Relaxed crystal structures

Cu2BeI4 (I-42m), relaxed in r2SCAN+rVV10:
{"group": "I-42m", "cell": {"a": 5.974, "c": 11.277}, "sites": [["Cu", "4d", 0, 0.5, 0.25], ["Be", "2a", 0, 0, 0], ["I", "8i", 0.2403, 0.2403, 0.1173]]}

CsCu2I3 (Cmcm), relaxed in r2SCAN+rVV10:
{"group": "Cmcm", "cell": {"a": 10.078, "b": 13.067, "c": 6.176}, "sites": [["Cs", "4c", 0, 0.6626, 0.25], ["Cu", "8e", 0.1291, 0, 0], ["I", "4c", 0, 0.13, 0.25], ["I", "8g", 0.2781, 0.8846, 0.25]]}

CuI (Fm-3m), relaxed in r2SCAN+rVV10:
{"group": "Fm-3m", "cell": {"a": 5.668}, "sites": [["Cu", "4a", 0, 0, 0], ["I", "4b", 0.5, 0.5, 0.5]]}

Cs5CuI4 (P4/m), relaxed in r2SCAN+rVV10:
{"group": "P4/m", "cell": {"a": 10.054, "c": 4.495}, "sites": [["Cu", "1a", 0, 0, 0], ["I", "4j", 0.3992, 0.1984, 0], ["Cs", "1d", 0.5, 0.5, 0.5], ["Cs", "4k", 0.098, 0.2936, 0.5]]}

K3CuI4 (I-43m), relaxed in r2SCAN+rVV10:
{"group": "I-43m", "cell": {"a": 8.295}, "sites": [["Cu", "2a", 0, 0, 0], ["K", "6b", 0, 0.5, 0.5], ["I", "8c", 0.1858, 0.1858, 0.1858]]}

Tl3CuI4 (I-43m), relaxed in r2SCAN+rVV10:
{"group": "I-43m", "cell": {"a": 8.228}, "sites": [["Cu", "2a", 0, 0, 0], ["Tl", "6b", 0, 0.5, 0.5], ["I", "8c", 0.1872, 0.1872, 0.1872]]}

TlCuI2 (I4/mcm), relaxed in r2SCAN+rVV10:
{"group": "I4/mcm", "cell": {"a": 8.293, "c": 7.118}, "sites": [["Tl", "4a", 0, 0, 0.25], ["Cu", "4b", 0, 0.5, 0.25], ["I", "8h", 0.1663, 0.6663, 0]]}

Tl4CuI5 (I4/m), relaxed in PBEsol:
{"group": "I4/m", "cell": {"a": 10.345, "c": 6.683}, "sites": [["Cu", "2a", 0, 0, 0], ["I", "2b", 0, 0, 0.5], ["I", "8h", 0.1, 0.2445, 0], ["Tl", "8h", 0.4223, 0.1897, 0]]}

CuIn3I4 (I-43m), relaxed in r2SCAN+rVV10:
{"group": "I-43m", "cell": {"a": 8.169}, "sites": [["Cu", "2a", 0, 0, 0], ["In", "6b", 0, 0.5, 0.5], ["I", "8c", 0.1878, 0.1878, 0.1878]]}

InI (Pm-3m), no spin, relaxed in r2SCAN+rVV10:
{"group": "Pm-3m", "cell": {"a": 4.161}, "sites": [["In", "1a", 0, 0, 0], ["I", "1b", 0.5, 0.5, 0.5]]}

Tl2CuI3 (Cmcm), no spin, relaxed in r2SCAN+rVV10:
{"group": "Cmcm", "cell": {"a": 4.523, "b": 14.151, "c": 13.535}, "sites": [["Tl", "4a", 0, 0, 0], ["Tl", "4c", 0, 0.7424, 0.25], ["Cu", "4c", 0, 0.4384, 0.25], ["I", "4c", 0, 0.0454, 0.25], ["I", "8f", 0, 0.339, 0.0882]]}

Na3CuI4 (I-43m), no spin, relaxed in r2SCAN+rVV10:
{"group": "I-43m", "cell": {"a": 7.839}, "sites": [["Cu", "2a", 0, 0, 0], ["Na", "6b", 0, 0.5, 0.5], ["I", "8c", 0.193, 0.193, 0.193]]}

Tl3CuI4 (I-43m), relaxed in r2SCAN:
{"group": "I-43m", "cell": {"a": 8.357}, "sites": [["Cu", "2a", 0, 0, 0], ["Tl", "6b", 0, 0.5, 0.5], ["I", "8c", 0.1847, 0.1847, 0.1847]]}
